Relaxed surfaces of GaScO3 (C2/m)

Miller indices refer to the conventional cell with roughly a = 12.7 Å, b = 3.2 Å, c = 5.9 Å, beta = 102.3°. A slab's termination, or an adsorbate's site, needn't be the most stable one. Unless it was free, the lattice is the bulk crystal's, which may come from another functional.

A (100) slab with OH added as an adsorbate (8 Ga, 1 H, 25 O and 8 Sc atoms, net moment 1 μB), relaxed in r2SCAN with the first 20 atoms held:
42
Lattice="-6.3338 0 0 -3.1669 -5.9489 0 0 0 25.4611" pbc="T T F"
O -6.334 -5.542 6.298
O -3.167 -5.542 6.298
O -6.334 -2.867 6.325
O -3.167 -2.867 6.325
Sc -7.917 -4.209 6.56
Sc -4.75 -4.209 6.56
Ga -6.334 -1.224 7.153
Ga -3.167 -1.224 7.153
O -4.75 -1.208 8.174
O -1.583 -1.208 8.174
O -7.917 -4.235 8.581
O -4.75 -4.235 8.581
Ga -6.334 -4.192 9.565
Ga -3.167 -4.192 9.565
Sc -4.75 -1.27 10.254
Sc -1.583 -1.27 10.254
O -6.334 -2.563 10.373
O -3.167 -2.563 10.373
O -6.334 -5.767 10.518
O -3.167 -5.767 10.518
O -1.588 -1.055 12.449
O -4.746 -1.055 12.452
O -7.921 -4.244 12.605
O -4.747 -4.248 12.6
Sc -6.334 -5.537 12.687
Sc -3.167 -5.548 12.691
Ga -4.729 -2.624 13.435
Ga -1.6 -2.617 13.442
O -6.329 -2.575 14.404
O -3.167 -2.58 14.444
O -6.341 -5.607 14.766
O -3.173 -5.615 14.767
Ga -7.923 -5.645 15.742
Ga -4.759 -5.569 15.785
Sc -6.327 -2.565 16.42
O -7.885 -3.981 16.556
O -4.771 -3.94 16.628
Sc -3.179 -2.575 16.552
O -1.568 -1.244 16.635
O -4.763 -1.248 16.708
O -2.394 -3.264 18.462
H -2.691 -4.158 18.687

A (100) slab with OH added as an adsorbate (8 Ga, 1 H, 25 O and 8 Sc atoms, net moment 1 μB), relaxed in HSE06+D4 with the first 20 atoms held:
42
Lattice="-6.3338 0 0 -3.1669 -5.9489 0 0 0 25.4611" pbc="T T F"
O -6.334 -5.542 6.298
O -3.167 -5.542 6.298
O -6.334 -2.867 6.325
O -3.167 -2.867 6.325
Sc -7.917 -4.209 6.56
Sc -4.75 -4.209 6.56
Ga -6.334 -1.224 7.153
Ga -3.167 -1.224 7.153
O -4.75 -1.208 8.174
O -1.583 -1.208 8.174
O -7.917 -4.235 8.581
O -4.75 -4.235 8.581
Ga -6.334 -4.192 9.565
Ga -3.167 -4.192 9.565
Sc -4.75 -1.27 10.254
Sc -1.583 -1.27 10.254
O -6.334 -2.563 10.373
O -3.167 -2.563 10.373
O -6.334 -5.767 10.518
O -3.167 -5.767 10.518
O -4.745 -1.056 12.42
O -1.588 -1.055 12.418
O -7.921 -4.262 12.57
O -4.746 -4.266 12.566
Sc -3.167 -5.553 12.662
Sc -6.334 -5.542 12.658
Ga -4.73 -2.637 13.375
Ga -1.599 -2.63 13.381
O -6.329 -2.586 14.333
O -3.166 -2.592 14.374
O -6.341 -5.623 14.719
O -3.171 -5.629 14.722
Ga -7.921 -5.652 15.687
Ga -4.758 -5.587 15.723
Sc -6.324 -2.583 16.336
O -7.887 -3.986 16.496
O -4.774 -3.948 16.54
Sc -3.177 -2.591 16.46
O -4.763 -1.27 16.627
O -1.567 -1.267 16.561
O -2.425 -3.323 18.375
H -2.704 -4.221 18.593

A (100) slab (8 Ga, 24 O and 8 Sc atoms), relaxed in HSE06+D4 with the first 20 atoms held:
40
Lattice="-6.3338 0 0 -3.1669 -5.9489 0 0 0 25.4611" pbc="T T F"
O -6.334 -5.542 6.298
O -3.167 -5.542 6.298
O -6.334 -2.867 6.325
O -3.167 -2.867 6.325
Sc -7.917 -4.209 6.56
Sc -4.75 -4.209 6.56
Ga -6.334 -1.224 7.153
Ga -3.167 -1.224 7.153
O -4.75 -1.208 8.174
O -1.583 -1.208 8.174
O -7.917 -4.235 8.581
O -4.75 -4.235 8.581
Ga -6.334 -4.192 9.565
Ga -3.167 -4.192 9.565
Sc -4.75 -1.27 10.254
Sc -1.583 -1.27 10.254
O -6.334 -2.563 10.373
O -3.167 -2.563 10.373
O -6.334 -5.767 10.518
O -3.167 -5.767 10.518
O -4.75 -1.06 12.413
O -1.583 -1.06 12.413
O -7.917 -4.281 12.556
O -4.75 -4.281 12.556
Sc -6.334 -5.562 12.676
Sc -3.167 -5.562 12.676
Ga -4.75 -2.646 13.343
Ga -1.583 -2.646 13.343
O -6.334 -2.601 14.315
O -3.167 -2.601 14.315
O -6.334 -5.63 14.739
O -3.167 -5.63 14.739
Ga -7.917 -5.613 15.746
Ga -4.75 -5.613 15.746
Sc -6.334 -2.627 16.324
Sc -3.167 -2.627 16.324
O -7.917 -3.963 16.557
O -4.75 -3.963 16.557
O -4.75 -1.302 16.585
O -1.583 -1.302 16.585
